Relaxed structures from a DFT study of these cases:
- the reaction GaCl3* + CO(g) → GaCl3(CO)* at a top Ga atom (originally bonded to 3 O) on bare β-Ga2O3(010)
- the reaction GaCl3(CO)* + 3 H* (on O) → Ga vacancy holding 3 H + GaCl3(CO)(g) at a top Ga atom (originally bonded to 3 O) on bare β-Ga2O3(010)
- the reaction Ga* + 3 HCl(g) + CO(g) → Ga vacancy holding 3 H + GaCl3(CO)(g) at a top Ga atom (originally bonded to 3 O) on bare β-Ga2O3(010)
- the etch reaction 1/2 Ga2O3(s) + 3 HCl(g) + CO(g) → GaCl3(CO)(g) + 1.5 H2O(g) of bulk Ga2O3 (C2/m)
- a top Ga atom (originally bonded to 3 O) carrying 3 Cl (the surface has 3 H on its O atoms) on bare β-Ga2O3(010)
- a top Ga atom (originally bonded to 3 O) carrying 3 Cl and 1 CO (the surface has 3 H on its O atoms) on bare β-Ga2O3(010)

They can include metastable forms and reference structures, such as a clean host or a free molecule. Learned potentials proposed many of the starting structures, and made any amorphous part.

A slab (1 C, 3 Cl, 48 Ga, 3 H and 73 O atoms), relaxed in r2SCAN+rVV10 with the first 40 atoms held:
128
Lattice="11.595 0 0 -2.9132 11.8541 0 0 0 27.5" pbc="T T F"
O 1.456 0.069 6.014
O 7.253 0.069 6.014
O 1.499 3.641 6.036
O 7.296 3.641 6.036
O 4.134 3.983 6
O 9.931 3.983 6
O -1.263 7.878 6
O 4.535 7.878 6
O 1.372 8.219 6.035
O 7.17 8.219 6.035
O 1.416 11.791 6.014
O 7.213 11.791 6.014
Ga 1.415 1.8 6.404
Ga 7.213 1.8 6.404
Ga -0.049 4.481 6.366
Ga 5.748 4.481 6.366
Ga 2.92 7.38 6.366
Ga 8.718 7.38 6.366
Ga 1.456 10.06 6.404
Ga 7.253 10.06 6.404
Ga 4.34 0.983 7.488
Ga 10.137 0.983 7.488
Ga 3.006 4.064 7.471
Ga 8.803 4.064 7.471
Ga -0.135 7.796 7.471
Ga 5.663 7.796 7.471
Ga -1.469 10.877 7.488
Ga 4.329 10.877 7.488
O 0.099 5.854 7.574
O 5.896 5.854 7.574
O 2.772 6.006 7.574
O 8.57 6.006 7.574
O 0.068 2.008 7.723
O 5.866 2.008 7.723
O 2.818 2.07 7.684
O 8.616 2.07 7.684
O 0.053 9.79 7.684
O 5.85 9.79 7.684
O 2.803 9.852 7.722
O 8.6 9.852 7.722
O 9.996 4.104 9.041
O 10.097 0.007 9.11
O 1.522 3.896 9.12
O 7.377 3.895 9.08
O 4.152 4.096 9.054
O -1.36 7.8 9.052
O 4.478 7.786 9.084
O 1.273 7.98 9.144
O 7.086 7.996 9.142
O -1.394 11.793 9.137
O 1.408 11.847 9.058
O 4.373 11.812 9.122
Ga 1.34 1.876 9.246
Ga 7.198 1.884 9.234
Ga 5.797 4.886 9.155
Ga 0.002 4.966 9.212
Ga 8.614 6.94 9.183
Ga 2.848 6.955 9.209
Ga 1.538 9.949 9.218
Ga 7.35 9.961 9.249
Ga 4.358 1.174 10.467
Ga 8.8 4.025 10.512
Ga 2.924 4.055 10.536
Ga -0.246 7.831 10.55
O 2.766 2.081 10.568
O 8.62 2.073 10.59
Ga 5.641 7.801 10.6
Ga 4.334 10.803 10.647
Ga 10.131 1.019 10.655
O 6 1.922 10.685
O 5.864 5.909 10.653
O 2.783 5.987 10.749
O 8.647 5.959 10.707
O 0.101 9.737 10.738
O 5.883 9.776 10.697
O 2.767 9.852 10.709
Ga -1.462 10.848 10.707
O 0.22 1.722 10.768
O 0.053 5.974 10.752
O 8.5 9.988 10.789
O 4.194 0.061 11.874
O 7.325 3.842 12.046
O 4.246 3.902 11.952
O 10.062 3.994 11.986
O 1.568 3.832 12.074
Ga 5.771 4.835 12.149
O 4.461 7.761 12.193
O -1.386 7.975 12.182
O 7.149 7.978 12.178
Ga 1.576 10.073 12.16
O 4.279 11.79 12.23
O 9.962 0.084 12.257
Ga 0.047 4.87 12.324
Ga 8.678 6.901 12.31
Ga 7.187 10.019 12.279
Ga 1.309 1.8 12.388
Ga 7.015 1.896 12.389
Ga 2.874 6.836 12.429
O -1.391 11.575 12.437
O 1.491 8.162 12.564
H 4.722 11.29 12.945
Ga 8.772 4.047 13.316
Ga 3.012 3.915 13.365
Ga 4.343 0.909 13.511
Ga 5.771 7.812 13.521
O 2.848 2.058 13.626
O 0.047 2.203 13.627
Ga -0.064 7.667 13.574
Ga -1.637 10.188 13.629
Ga 10.134 1.293 13.672
O 5.744 1.975 13.69
O 8.562 2.261 13.667
O 5.917 5.866 13.673
O 5.746 9.737 13.653
O 2.978 5.657 13.808
O 8.517 5.774 13.753
O -0.017 5.911 13.787
O 8.223 10.002 13.942
H 6.877 5.778 13.955
O 1.651 10.85 13.98
O -0.424 9.21 14.49
H 1.107 10.331 14.601
Ga 6.701 10.025 15.263
Cl 6.877 7.7 15.587
Cl 10.174 0.42 15.731
Cl 5.194 10.142 16.855
C 8.636 9.726 17.139
O 9.235 9.463 18.052

A slab (1 C, 3 Cl, 48 Ga, 3 H and 73 O atoms), relaxed in r2SCAN+rVV10 with the first 40 atoms held:
128
Lattice="11.595 0 0 -2.9132 11.8541 0 0 0 27.5" pbc="T T F"
O 1.456 0.069 6.014
O 7.253 0.069 6.014
O 1.499 3.641 6.036
O 7.296 3.641 6.036
O 4.134 3.983 6
O 9.931 3.983 6
O -1.263 7.878 6
O 4.535 7.878 6
O 1.372 8.219 6.035
O 7.17 8.219 6.035
O 1.416 11.791 6.014
O 7.213 11.791 6.014
Ga 1.415 1.8 6.404
Ga 7.213 1.8 6.404
Ga -0.049 4.481 6.366
Ga 5.748 4.481 6.366
Ga 2.92 7.38 6.366
Ga 8.718 7.38 6.366
Ga 1.456 10.06 6.404
Ga 7.253 10.06 6.404
Ga 4.34 0.983 7.488
Ga 10.137 0.983 7.488
Ga 3.006 4.064 7.471
Ga 8.803 4.064 7.471
Ga -0.135 7.796 7.471
Ga 5.663 7.796 7.471
Ga -1.469 10.877 7.488
Ga 4.329 10.877 7.488
O 0.099 5.854 7.574
O 5.896 5.854 7.574
O 2.772 6.006 7.574
O 8.57 6.006 7.574
O 0.068 2.008 7.723
O 5.866 2.008 7.723
O 2.818 2.07 7.684
O 8.616 2.07 7.684
O 0.053 9.79 7.684
O 5.85 9.79 7.684
O 2.803 9.852 7.722
O 8.6 9.852 7.722
O 4.291 0.003 9.086
O 10.097 0.017 9.115
O 1.549 3.88 9.115
O 7.37 3.876 9.1
O 4.176 4.064 9.051
O 9.984 4.088 9.052
O -1.313 7.801 9.057
O 4.498 7.785 9.077
O 1.313 7.988 9.131
O 7.107 7.988 9.136
O -1.417 11.844 9.097
O 4.372 11.817 9.132
Ga 1.322 1.899 9.24
Ga 7.141 1.877 9.246
Ga 0.006 4.932 9.195
Ga 5.804 4.892 9.161
Ga 2.874 6.949 9.19
Ga 8.659 6.957 9.183
Ga 1.555 9.957 9.235
Ga 7.337 9.965 9.258
Ga 2.97 4.015 10.529
Ga 8.788 4.043 10.523
Ga -0.135 7.848 10.542
Ga 4.329 1.047 10.573
O 2.76 2.058 10.646
Ga 5.688 7.815 10.582
Ga -1.462 10.85 10.616
Ga 10.118 1.014 10.661
O 0.143 1.865 10.723
O 5.928 1.93 10.71
O 8.568 2.054 10.661
O 2.821 5.921 10.689
O 5.839 5.897 10.671
O 0.056 5.957 10.701
O 8.626 5.968 10.703
O 0.105 9.804 10.693
O 5.912 9.784 10.693
O 2.738 9.966 10.722
Ga 4.364 10.808 10.681
O 8.53 9.966 10.757
O 10.053 4.03 12.013
O 1.512 3.885 12.09
O 4.224 3.909 12.059
O 7.346 3.88 12.052
O 4.432 7.799 12.088
O -1.381 7.934 12.105
O 1.393 8.001 12.147
O 4.222 0.1 12.189
Ga 5.777 4.846 12.185
O 7.107 7.969 12.189
O -1.38 11.779 12.249
O 4.381 11.845 12.231
O 10.05 0.056 12.255
Ga 1.233 1.88 12.335
Ga 7.141 1.904 12.321
Ga 0.004 4.967 12.296
Ga 2.87 6.864 12.295
Ga 8.663 6.939 12.297
Ga 1.603 10.005 12.278
Ga 7.327 9.989 12.352
H 3.88 11.324 12.926
Ga 8.776 4.085 13.347
Ga 4.356 1.497 13.368
Ga 2.883 4.104 13.394
Ga -0.015 7.734 13.396
Ga -1.46 10.38 13.425
Ga 5.609 7.811 13.495
O 2.926 10.119 13.572
Ga 10.128 1.242 13.683
O 0.069 2.104 13.711
O 5.934 2.102 13.725
O 8.619 2.291 13.682
O 5.977 5.919 13.691
O 5.894 9.679 13.685
O 2.786 2.279 13.76
O 2.949 5.835 13.787
O 8.51 5.826 13.776
O -0.027 6 13.789
O 0.112 9.573 13.799
O 8.539 9.815 13.808
H 6.971 5.86 13.915
H 2.586 10.196 14.469
Ga 5.637 10.153 15.396
Cl 9.956 0.214 15.704
Cl 4.88 7.835 15.696
C 7.43 9.242 16.345
Cl 4.032 10.987 16.546
O 8.323 8.742 16.806

A slab (1 C, 3 Cl, 48 Ga, 3 H and 73 O atoms), relaxed in r2SCAN+rVV10 with the first 40 atoms held:
128
Lattice="11.595 0 0 -2.9132 11.8541 0 0 0 27.5" pbc="T T F"
O 1.456 0.069 6.014
O 7.253 0.069 6.014
O 1.499 3.641 6.036
O 7.296 3.641 6.036
O 4.134 3.983 6
O 9.931 3.983 6
O -1.263 7.878 6
O 4.535 7.878 6
O 1.372 8.219 6.035
O 7.17 8.219 6.035
O 1.416 11.791 6.014
O 7.213 11.791 6.014
Ga 1.415 1.8 6.404
Ga 7.213 1.8 6.404
Ga -0.049 4.481 6.366
Ga 5.748 4.481 6.366
Ga 2.92 7.38 6.366
Ga 8.718 7.38 6.366
Ga 1.456 10.06 6.404
Ga 7.253 10.06 6.404
Ga 4.34 0.983 7.488
Ga 10.137 0.983 7.488
Ga 3.006 4.064 7.471
Ga 8.803 4.064 7.471
Ga -0.135 7.796 7.471
Ga 5.663 7.796 7.471
Ga -1.469 10.877 7.488
Ga 4.329 10.877 7.488
O 0.099 5.854 7.574
O 5.896 5.854 7.574
O 2.772 6.006 7.574
O 8.57 6.006 7.574
O 0.068 2.008 7.723
O 5.866 2.008 7.723
O 2.818 2.07 7.684
O 8.616 2.07 7.684
O 0.053 9.79 7.684
O 5.85 9.79 7.684
O 2.803 9.852 7.722
O 8.6 9.852 7.722
O 4.155 4.094 9.05
O 10.096 0.01 9.116
O 1.517 3.889 9.123
O 7.382 3.901 9.087
O 9.991 4.114 9.052
O -1.352 7.792 9.056
O 4.477 7.785 9.078
O 1.276 7.978 9.145
O 7.088 7.994 9.145
O -1.396 11.8 9.13
O 1.41 11.847 9.056
O 4.376 11.819 9.117
Ga 7.201 1.89 9.233
Ga 5.797 4.887 9.156
Ga 0.004 4.967 9.211
Ga 8.619 6.938 9.187
Ga 2.85 6.951 9.206
Ga 1.538 9.949 9.214
Ga 1.332 1.877 9.255
Ga 7.351 9.961 9.255
Ga 4.364 1.176 10.462
Ga 2.931 4.036 10.532
Ga 8.801 4.036 10.526
O 2.773 2.082 10.559
O 8.62 2.079 10.606
Ga -0.234 7.831 10.555
Ga 5.64 7.807 10.593
Ga 4.342 10.8 10.634
Ga 10.127 1.01 10.668
O 5.998 1.946 10.678
O 5.856 5.912 10.653
O 2.764 5.957 10.73
O 8.64 5.977 10.729
O 0.103 9.74 10.728
O 5.888 9.776 10.707
O 2.773 9.854 10.698
Ga -1.464 10.848 10.691
O 0.217 1.714 10.791
O 0.052 5.97 10.753
O 8.508 9.971 10.779
O 4.211 0.062 11.866
O 4.254 3.906 11.956
O 10.064 3.997 12.011
O 1.552 3.799 12.1
O 7.333 3.864 12.059
O 4.395 7.768 12.134
Ga 1.584 10.07 12.147
Ga 5.773 4.854 12.161
O -1.381 7.972 12.182
O 7.073 7.975 12.22
O 4.281 11.812 12.2
O 9.953 0.063 12.268
Ga 0.053 4.875 12.319
Ga 8.649 6.95 12.321
Ga 7.23 10 12.324
Ga 1.297 1.76 12.426
Ga 7.022 1.916 12.374
Ga 2.837 6.807 12.401
O -1.364 11.577 12.413
O 1.472 8.14 12.51
H 4.758 11.316 12.891
Ga 8.772 4.076 13.334
Ga 3.014 3.896 13.36
Ga 4.367 0.898 13.506
Ga 5.605 7.809 13.514
O 2.864 2.042 13.629
Ga -0.051 7.656 13.572
O 5.68 9.77 13.647
Ga -1.596 10.133 13.556
Ga 10.105 1.26 13.689
O 5.759 1.976 13.686
O 0.06 2.088 13.716
O 8.568 2.281 13.678
O 5.972 5.897 13.672
O 2.99 5.646 13.789
O 8.521 5.817 13.777
O -0.003 5.902 13.794
H 6.953 5.836 13.919
O 8.306 9.813 13.851
O 1.701 10.834 13.963
O -0.346 9.222 14.456
H 1.128 10.313 14.561
Ga 5.758 10.14 15.427
Cl 9.931 0.292 15.732
Cl 5.117 7.756 15.734
C 7.617 9.319 16.131
O 8.526 8.882 16.627
Cl 4.145 10.827 16.648

A slab (1 C, 3 Cl, 48 Ga, 3 H and 73 O atoms), relaxed in r2SCAN+rVV10 with the first 40 atoms held:
128
Lattice="11.595 0 0 -2.9132 11.8541 0 0 0 27.5" pbc="T T F"
O 1.456 0.069 6.014
O 7.253 0.069 6.014
O 1.499 3.641 6.036
O 7.296 3.641 6.036
O 4.134 3.983 6
O 9.931 3.983 6
O -1.263 7.878 6
O 4.535 7.878 6
O 1.372 8.219 6.035
O 7.17 8.219 6.035
O 1.416 11.791 6.014
O 7.213 11.791 6.014
Ga 1.415 1.8 6.404
Ga 7.213 1.8 6.404
Ga -0.049 4.481 6.366
Ga 5.748 4.481 6.366
Ga 2.92 7.38 6.366
Ga 8.718 7.38 6.366
Ga 1.456 10.06 6.404
Ga 7.253 10.06 6.404
Ga 4.34 0.983 7.488
Ga 10.137 0.983 7.488
Ga 3.006 4.064 7.471
Ga 8.803 4.064 7.471
Ga -0.135 7.796 7.471
Ga 5.663 7.796 7.471
Ga -1.469 10.877 7.488
Ga 4.329 10.877 7.488
O 0.099 5.854 7.574
O 5.896 5.854 7.574
O 2.772 6.006 7.574
O 8.57 6.006 7.574
O 0.068 2.008 7.723
O 5.866 2.008 7.723
O 2.818 2.07 7.684
O 8.616 2.07 7.684
O 0.053 9.79 7.684
O 5.85 9.79 7.684
O 2.803 9.852 7.722
O 8.6 9.852 7.722
O 4.187 4.051 9.033
O 9.988 4.069 9.032
O -1.336 7.799 9.032
O 4.311 0.022 9.114
O 10.08 0.036 9.128
O 1.565 3.859 9.092
O 7.358 3.865 9.103
O 4.488 7.824 9.074
O 1.288 7.995 9.108
O 7.107 8.023 9.145
O 4.359 11.809 9.129
Ga 1.355 1.849 9.245
Ga 7.144 1.869 9.23
Ga 0.022 4.898 9.179
Ga 5.797 4.894 9.152
Ga 2.864 6.976 9.176
Ga 8.638 6.963 9.175
Ga 1.514 9.974 9.195
Ga 7.356 9.992 9.242
O -1.423 11.788 9.168
Ga 2.972 4.017 10.51
Ga 8.793 4.043 10.494
Ga -0.167 7.793 10.505
O 2.787 2.039 10.635
O 5.856 5.95 10.625
Ga 5.672 7.844 10.586
Ga 4.334 1.029 10.662
Ga 10.147 1.027 10.69
O 0.191 1.823 10.743
O 5.97 1.853 10.741
O 8.579 2.053 10.652
O 0.063 5.918 10.677
O 2.874 5.945 10.659
O 8.597 5.952 10.675
O 0.048 9.801 10.657
O 5.887 9.813 10.693
O 2.701 9.925 10.721
Ga 4.305 10.796 10.664
O 8.491 10.04 10.786
Ga -1.492 10.915 10.826
O 1.562 3.931 12.014
O 4.265 3.95 11.971
O 7.303 3.862 12.035
O 10.027 4.037 11.98
O -1.367 7.866 12.042
Ga 5.779 4.897 12.121
O 1.431 7.965 12.077
Ga 1.35 9.96 12.09
O 4.346 0.007 12.228
Ga 7.176 1.891 12.238
O 4.476 7.858 12.168
O 7.143 7.989 12.17
O 4.365 11.801 12.245
O 10.043 0.116 12.327
Ga 0.018 4.92 12.291
Ga 2.925 6.863 12.274
Ga 8.678 6.916 12.271
Ga 7.248 10.027 12.255
Ga 1.312 1.915 12.371
O -1.324 11.817 12.474
H 4.895 11.315 12.911
Ga 2.96 4.124 13.333
Ga 8.751 4.102 13.307
Ga -0.008 7.712 13.339
Ga 5.76 7.862 13.529
O 0.027 2.334 13.603
O 2.834 2.34 13.618
O 8.529 2.304 13.646
O 5.923 5.905 13.649
O 0.275 9.516 13.645
O 8.666 9.817 13.627
Ga 10.156 1.369 13.737
O 5.845 1.94 13.749
O 8.488 5.824 13.749
O 5.891 9.806 13.655
Ga 4.173 1.083 13.796
O 2.983 5.846 13.766
O -0.027 5.986 13.758
H 6.891 5.835 13.925
Ga -0.747 10.996 14.156
H 6.37 1.849 14.555
C 8.482 10.151 14.851
O 3.462 0.029 15.023
Ga 6.518 10.109 15.428
O -2.103 10.607 15.466
Cl 6.448 7.714 15.724
Cl 9.898 0.73 15.83
Cl 4.816 10.387 16.719

A slab (1 C, 3 Cl, 48 Ga, 3 H and 73 O atoms), relaxed in r2SCAN+rVV10 with the first 40 atoms held:
128
Lattice="11.595 0 0 -2.9132 11.8541 0 0 0 27.5" pbc="T T F"
O 1.456 0.069 6.014
O 7.253 0.069 6.014
O 1.499 3.641 6.036
O 7.296 3.641 6.036
O 4.134 3.983 6
O 9.931 3.983 6
O -1.263 7.878 6
O 4.535 7.878 6
O 1.372 8.219 6.035
O 7.17 8.219 6.035
O 1.416 11.791 6.014
O 7.213 11.791 6.014
Ga 1.415 1.8 6.404
Ga 7.213 1.8 6.404
Ga -0.049 4.481 6.366
Ga 5.748 4.481 6.366
Ga 2.92 7.38 6.366
Ga 8.718 7.38 6.366
Ga 1.456 10.06 6.404
Ga 7.253 10.06 6.404
Ga 4.34 0.983 7.488
Ga 10.137 0.983 7.488
Ga 3.006 4.064 7.471
Ga 8.803 4.064 7.471
Ga -0.135 7.796 7.471
Ga 5.663 7.796 7.471
Ga -1.469 10.877 7.488
Ga 4.329 10.877 7.488
O 0.099 5.854 7.574
O 5.896 5.854 7.574
O 2.772 6.006 7.574
O 8.57 6.006 7.574
O 0.068 2.008 7.723
O 5.866 2.008 7.723
O 2.818 2.07 7.684
O 8.616 2.07 7.684
O 0.053 9.79 7.684
O 5.85 9.79 7.684
O 2.803 9.852 7.722
O 8.6 9.852 7.722
O 4.186 4.109 9.046
O 9.971 4.1 9.04
O -1.331 7.777 9.048
O 4.304 0.015 9.12
O 10.105 0.006 9.116
O 1.563 3.89 9.096
O 7.341 3.881 9.127
O 4.451 7.794 9.054
O 1.296 7.989 9.116
O 7.088 7.983 9.146
O -1.415 11.849 9.097
Ga 0.009 4.907 9.174
Ga 5.803 4.94 9.194
Ga 2.832 6.935 9.187
Ga 8.642 6.946 9.185
Ga 1.587 9.973 9.213
Ga 7.321 9.964 9.229
O 4.367 11.791 9.15
Ga 7.122 1.848 9.258
Ga 1.336 1.898 9.251
Ga 2.983 4.015 10.521
Ga 8.776 4.003 10.499
Ga -0.147 7.812 10.523
Ga 5.586 7.876 10.538
O 2.774 2.074 10.597
O 8.587 2.062 10.617
O 0.092 9.786 10.619
Ga 4.306 1.043 10.659
Ga 10.111 1.016 10.657
O 0.125 1.885 10.721
O 5.907 1.914 10.731
O 0.055 5.939 10.663
O 8.559 5.94 10.712
O 2.875 5.955 10.71
O 5.853 5.978 10.718
O 5.934 9.759 10.708
O 2.75 9.918 10.747
O 8.637 9.92 10.659
Ga -1.408 10.916 10.658
Ga 4.366 10.867 10.795
O 1.482 3.917 12.048
O 4.24 3.945 12.008
O 10.024 4.044 11.997
O 7.269 3.75 12.12
O -1.363 7.869 12.056
Ga 1.378 9.959 12.083
O 4.254 0.011 12.226
Ga 5.783 4.851 12.213
O 4.519 7.9 12.237
O 1.419 7.973 12.157
Ga 7.67 10.028 12.224
O 7.135 11.813 12.215
Ga 7.013 1.739 12.321
Ga -0.003 4.994 12.272
Ga 2.913 6.897 12.319
Ga 8.733 6.886 12.284
O -1.406 11.85 12.25
O 4.381 11.807 12.312
Ga 1.137 1.937 12.396
O 7.311 8.132 12.427
Ga 8.768 3.885 13.304
Ga 2.909 4.124 13.332
Ga 5.831 7.584 13.483
Ga -0.114 7.77 13.481
O 2.685 2.35 13.62
O 0.203 9.596 13.559
O -0.15 2.044 13.691
O 8.468 2.154 13.749
O 6.063 5.818 13.748
Ga 3.914 0.997 13.81
Ga 9.982 1.04 13.757
O 5.623 1.836 13.843
O 8.518 5.683 13.75
O 3.026 5.845 13.786
O -0.016 5.999 13.753
H 7.482 5.741 13.933
O 8.72 10.183 13.866
Ga -1.102 10.905 13.861
H 6.151 1.692 14.637
O 2.906 0.012 14.935
O 6.376 8.632 14.915
Cl -1.729 7.941 15.465
Ga 8.116 9.471 15.472
Cl 6.654 11.699 15.571
H 5.866 8.607 15.736
C -1.877 11.278 16.609
O 1.317 0.036 17.509
Cl 7.588 9.243 17.57

A slab (1 C, 3 Cl, 48 Ga, 3 H and 73 O atoms), relaxed in r2SCAN+rVV10 with the first 40 atoms held:
128
Lattice="11.595 0 0 -2.9132 11.8541 0 0 0 27.5" pbc="T T F"
O 1.456 0.069 6.014
O 7.253 0.069 6.014
O 1.499 3.641 6.036
O 7.296 3.641 6.036
O 4.134 3.983 6
O 9.931 3.983 6
O -1.263 7.878 6
O 4.535 7.878 6
O 1.372 8.219 6.035
O 7.17 8.219 6.035
O 1.416 11.791 6.014
O 7.213 11.791 6.014
Ga 1.415 1.8 6.404
Ga 7.213 1.8 6.404
Ga -0.049 4.481 6.366
Ga 5.748 4.481 6.366
Ga 2.92 7.38 6.366
Ga 8.718 7.38 6.366
Ga 1.456 10.06 6.404
Ga 7.253 10.06 6.404
Ga 4.34 0.983 7.488
Ga 10.137 0.983 7.488
Ga 3.006 4.064 7.471
Ga 8.803 4.064 7.471
Ga -0.135 7.796 7.471
Ga 5.663 7.796 7.471
Ga -1.469 10.877 7.488
Ga 4.329 10.877 7.488
O 0.099 5.854 7.574
O 5.896 5.854 7.574
O 2.772 6.006 7.574
O 8.57 6.006 7.574
O 0.068 2.008 7.723
O 5.866 2.008 7.723
O 2.818 2.07 7.684
O 8.616 2.07 7.684
O 0.053 9.79 7.684
O 5.85 9.79 7.684
O 2.803 9.852 7.722
O 8.6 9.852 7.722
O 4.193 4.083 9.042
O 4.447 7.791 9.031
O 1.496 0.001 9.075
O 4.302 0.016 9.123
O 10.108 0.004 9.116
O 1.562 3.882 9.091
O 7.351 3.89 9.138
O 9.961 4.111 9.054
O -1.311 7.779 9.086
O 1.3 7.986 9.115
O 4.374 11.809 9.143
Ga 1.335 1.904 9.24
Ga 0.009 4.907 9.171
Ga 5.801 4.933 9.19
Ga 2.83 6.935 9.18
Ga 8.659 6.946 9.206
O 7.096 7.98 9.151
Ga 1.578 9.964 9.197
Ga 7.316 9.955 9.25
Ga 7.124 1.864 9.253
Ga 2.995 4.005 10.521
Ga 8.773 4.038 10.525
Ga 5.566 7.875 10.522
O 2.769 2.062 10.614
O 8.577 2.074 10.641
Ga -0.118 7.797 10.592
O 0.116 9.79 10.613
Ga -1.409 10.878 10.593
Ga 4.315 1.047 10.657
Ga 10.102 1.017 10.65
O 0.12 1.88 10.706
O 5.906 1.933 10.725
O 0.033 5.917 10.668
O 2.865 5.922 10.679
O 5.866 5.976 10.698
O 5.924 9.761 10.686
O 2.782 9.94 10.713
O 8.619 9.921 10.707
O 8.584 5.993 10.776
Ga 4.398 10.889 10.788
O 1.508 3.885 12.034
O 4.253 3.941 12.022
O 10.011 4.012 12.025
Ga 1.472 9.94 12.037
O 7.256 3.784 12.146
O 1.407 7.935 12.093
O 4.489 7.86 12.134
Ga 5.771 4.911 12.229
O -1.32 7.93 12.166
O -1.335 11.828 12.17
O 7.124 11.836 12.225
O 4.28 0.035 12.251
Ga 7.051 1.778 12.292
Ga 1.176 1.92 12.338
Ga 0 4.951 12.26
Ga 2.897 6.87 12.283
Ga 7.682 10.055 12.318
O 4.38 11.839 12.304
Ga 8.73 6.986 12.351
O 7.281 8.202 12.558
Ga 8.74 3.962 13.335
Ga 2.908 4.13 13.339
Ga 5.697 7.672 13.53
O 0.435 9.642 13.538
Ga -0.047 7.734 13.626
Ga -1.061 10.658 13.595
Ga 10.001 1.142 13.708
O -0.051 2.009 13.684
O 2.698 2.346 13.661
O 0.069 5.932 13.726
O 6.072 5.909 13.733
Ga 3.946 1.052 13.765
O 8.477 2.205 13.774
O 3.059 5.849 13.766
O 8.517 5.751 13.792
O 5.645 1.836 13.878
H 7.465 5.83 13.948
O 8.774 10.253 13.917
H 6.164 1.748 14.686
O -0.257 11.844 14.853
Cl 5.315 9.076 15.09
O 9.972 0.157 15.304
Cl -1.078 8.201 15.541
H 6.276 11.481 15.505
Ga 8.651 11.024 15.696
C 1.677 0.352 15.81
O 1.886 1.205 16.603
Cl 8.056 9.887 17.389

A molecule (1 C, 3 Cl, 1 Ga and 1 O atoms), relaxed in r2SCAN+rVV10:
6
pbc="F F F"
Ga 0.277 0.578 -0.495
Cl -1.593 1.109 -1.355
Cl 1.098 1.839 1.007
Cl 1.597 -0.653 -1.617
C -0.498 -1.037 0.889
O -0.881 -1.837 1.571
